Relaxed structures from a DFT study of these cases:
- pseudomorphic Mo on V(100)
- Mo (Im-3m)

They can include metastable forms and reference structures, such as a clean host or a free molecule. Learned potentials proposed many of the starting structures, and made any amorphous part.

Whole layers (MoV10, net moment 0.9 μB), relaxed in r2SCAN+rVV10 with the first 2 atoms held:
11
Lattice="2.9752 0 0 0 2.9752 0 0 0 35.4" pbc="T T F"
V 0 0 2
V 1.488 1.488 3.488
V 0 0 4.962
V 1.489 1.488 6.482
V 0.003 0 7.944
V 1.493 1.488 9.437
V 0.009 0 10.945
V 1.501 1.488 12.394
V 0.017 0 13.917
V 1.506 1.488 15.421
Mo 0.022 0 16.826

Whole layers (MoV10), relaxed in PBEsol with the first 2 atoms held:
11
Lattice="2.9587 0 0 0 2.9587 0 0 0 35.2035" pbc="T T F"
V 0 0 1.989
V 1.479 1.479 3.468
V 2.958 0 4.903
V 1.479 1.479 6.431
V 0 0 7.883
V 1.482 1.479 9.366
V 0.005 0 10.869
V 1.486 1.479 12.303
V 0.009 0 13.824
V 1.489 1.479 15.312
Mo 0.009 0 16.718

Whole layers (MoV10), relaxed in rev-vdW-DF2 with the first 2 atoms held:
11
Lattice="2.976 0 0 0 2.976 0 0 0 35.4096" pbc="T T F"
V 0 0 2
V 1.488 1.488 3.489
V 0 0 4.933
V 1.488 1.488 6.469
V 0.002 0 7.93
V 1.493 1.488 9.42
V 0.009 0 10.932
V 1.5 1.488 12.375
V 0.014 0 13.903
V 1.503 1.488 15.402
Mo 0.015 0 16.819

Whole layers (MoV10, net moment 0.5 μB), relaxed in RPBE with the first 2 atoms held:
11
Lattice="3.0213 0 0 0 3.0213 0 0 0 35.9483" pbc="T T F"
V 0 0 2.031
V 1.511 1.511 3.542
V 0 0 5.017
V 1.511 1.51 6.567
V 0 0 8.052
V 1.512 1.51 9.568
V 0.002 0 11.101
V 1.513 1.511 12.569
V 0.003 0 14.114
V 1.515 1.511 15.64
Mo 0.005 0 17.047

Whole layers (Mo2V10, net moment 0.3 μB), relaxed in r2SCAN+rVV10 with the first 2 atoms held:
12
Lattice="2.9752 0 0 0 2.9752 0 0 0 35.4" pbc="T T F"
V 0 0 2
V 1.488 1.488 3.488
V 0.001 0 4.961
V 1.491 1.488 6.477
V 0.005 0 7.952
V 1.493 1.488 9.43
V 0.006 0 10.926
V 1.494 1.488 12.422
V 0.008 0 13.877
V 1.496 1.488 15.419
Mo 0.008 0 16.977
Mo 1.496 1.488 18.496

Whole layers (Mo2V10), relaxed in PBEsol with the first 2 atoms held:
12
Lattice="2.9587 0 0 0 2.9587 0 0 0 35.2035" pbc="T T F"
V 0 0 1.989
V 1.479 1.479 3.468
V 0 0 4.903
V 1.48 1.48 6.425
V 0.002 0.001 7.89
V 1.483 1.481 9.36
V 0.004 0.002 10.85
V 1.484 1.482 12.337
V 0.004 0.002 13.786
V 1.483 1.482 15.316
Mo 0.003 0.002 16.865
Mo 1.482 1.482 18.389

Whole layers (Mo2V10), relaxed in rev-vdW-DF2 with the first 2 atoms held:
12
Lattice="2.976 0 0 0 2.976 0 0 0 35.4096" pbc="T T F"
V 0 0 2
V 1.488 1.488 3.489
V 0.002 0 4.933
V 1.492 1.488 6.464
V 0.007 0 7.938
V 1.498 1.488 9.417
V 0.012 0 10.915
V 1.501 1.488 12.412
V 0.014 0 13.869
V 1.502 1.488 15.407
Mo 0.014 0 16.967
Mo 1.501 1.488 18.506

Whole layers (Mo2V10, net moment 0.4 μB), relaxed in RPBE with the first 2 atoms held:
12
Lattice="3.0213 0 0 0 3.0213 0 0 0 35.9483" pbc="T T F"
V 0 0 2.031
V 1.511 1.511 3.542
V 0.001 0 5.017
V 1.513 1.511 6.563
V 0.004 0 8.061
V 1.515 1.511 9.563
V 0.005 0 11.083
V 1.516 1.511 12.604
V 0.006 0 14.079
V 1.516 1.511 15.639
Mo 0.005 0 17.222
Mo 1.515 1.511 18.735

Whole layers (Mo3V10, net moment 0.6 μB), relaxed in r2SCAN+rVV10 with the first 2 atoms held:
13
Lattice="2.9752 0 0 0 2.9752 0 0 0 35.4" pbc="T T F"
V 0 0 2
V 1.488 1.488 3.488
V 0.001 0 4.963
V 1.492 1.488 6.477
V 0.008 0 7.947
V 1.498 1.488 9.437
V 0.013 0 10.926
V 1.502 1.488 12.396
V 0.015 0 13.911
V 1.503 1.488 15.394
Mo 0.015 0 16.942
Mo 1.503 1.488 18.601
Mo 0.016 0 20.147

Whole layers (Mo3V10), relaxed in PBEsol with the first 2 atoms held:
13
Lattice="2.9587 0 0 0 2.9587 0 0 0 35.2035" pbc="T T F"
V 0 0 1.989
V 1.479 1.479 3.468
V 2.958 2.958 4.904
V 1.477 1.479 6.427
V 2.957 2.958 7.885
V 1.479 1.479 9.365
V 0.001 2.958 10.85
V 1.48 1.479 12.311
V 0 2.958 13.816
V 1.477 1.479 15.289
Mo 2.955 2.958 16.83
Mo 1.475 1.479 18.487
Mo 2.955 2.958 20.036

Whole layers (Mo3V10), relaxed in rev-vdW-DF2 with the first 2 atoms held:
13
Lattice="2.976 0 0 0 2.976 0 0 0 35.4096" pbc="T T F"
V 0 0 2.001
V 1.488 1.488 3.489
V 2.976 0 4.935
V 1.488 1.488 6.466
V 0.001 0 7.932
V 1.49 1.488 9.421
V 0.003 0 10.916
V 1.492 1.488 12.385
V 0.003 0 13.898
V 1.491 1.488 15.38
Mo 0.002 0 16.929
Mo 1.49 1.488 18.6
Mo 0.002 0 20.161

Whole layers (Mo3V10, net moment 0.5 μB), relaxed in RPBE with the first 2 atoms held:
13
Lattice="3.0213 0 0 0 3.0213 0 0 0 35.9483" pbc="T T F"
V 0 0 2.031
V 1.511 1.511 3.542
V 3.021 0 5.019
V 1.51 1.511 6.563
V 3.021 0 8.056
V 1.511 1.511 9.568
V 0 0 11.083
V 1.511 1.511 12.577
V 3.02 0 14.111
V 1.509 1.511 15.615
Mo 3.019 0 17.178
Mo 1.508 1.511 18.851
Mo 3.019 0 20.394

Whole layers (MoV10, net moment 2.1 μB), relaxed in r2SCAN+rVV10 with the first 2 atoms held:
11
Lattice="2.9752 0 0 0 2.9752 0 0 0 35.4" pbc="T T F"
V 0 0 2
V 1.488 1.488 3.488
V 0.001 0 4.965
V 1.489 1.488 6.477
V 0.002 0 7.948
V 1.491 1.488 9.439
V 0.003 0 10.926
V 1.491 1.488 12.402
V 0.003 0 13.928
Mo 1.491 1.488 15.485
V 0.004 0 16.945

Whole layers (MoV10, net moment 0.7 μB), relaxed in PBEsol with the first 2 atoms held:
11
Lattice="2.9587 0 0 0 2.9587 0 0 0 35.2035" pbc="T T F"
V 0 0 1.989
V 1.479 1.479 3.468
V 0 0 4.904
V 1.478 1.479 6.429
V 2.954 0 7.882
V 1.472 1.479 9.363
V 2.95 0 10.86
V 1.47 1.479 12.299
V 2.948 0 13.823
Mo 1.468 1.479 15.376
V 2.945 0 16.769

Whole layers (MoV10, net moment 0.7 μB), relaxed in rev-vdW-DF2 with the first 2 atoms held:
11
Lattice="2.976 0 0 0 2.976 0 0 0 35.4096" pbc="T T F"
V 0 0 2
V 1.488 1.488 3.489
V 0.002 0 4.934
V 1.495 1.488 6.468
V 0.012 0 7.929
V 1.505 1.488 9.419
V 0.021 0 10.924
V 1.51 1.488 12.373
V 0.021 0 13.903
Mo 1.508 1.488 15.468
V 0.018 0 16.876

Whole layers (MoV10, net moment 1.3 μB), relaxed in RPBE with the first 2 atoms held:
11
Lattice="3.0213 0 0 0 3.0213 0 0 0 35.9483" pbc="T T F"
V 0 0 2.031
V 1.511 1.511 3.542
V 3.02 0 5.019
V 1.509 1.51 6.564
V 3.018 0 8.053
V 1.506 1.51 9.568
V 3.016 0 11.09
V 1.505 1.51 12.566
V 3.015 0 14.121
Mo 1.503 1.51 15.697
V 3.013 0 17.117
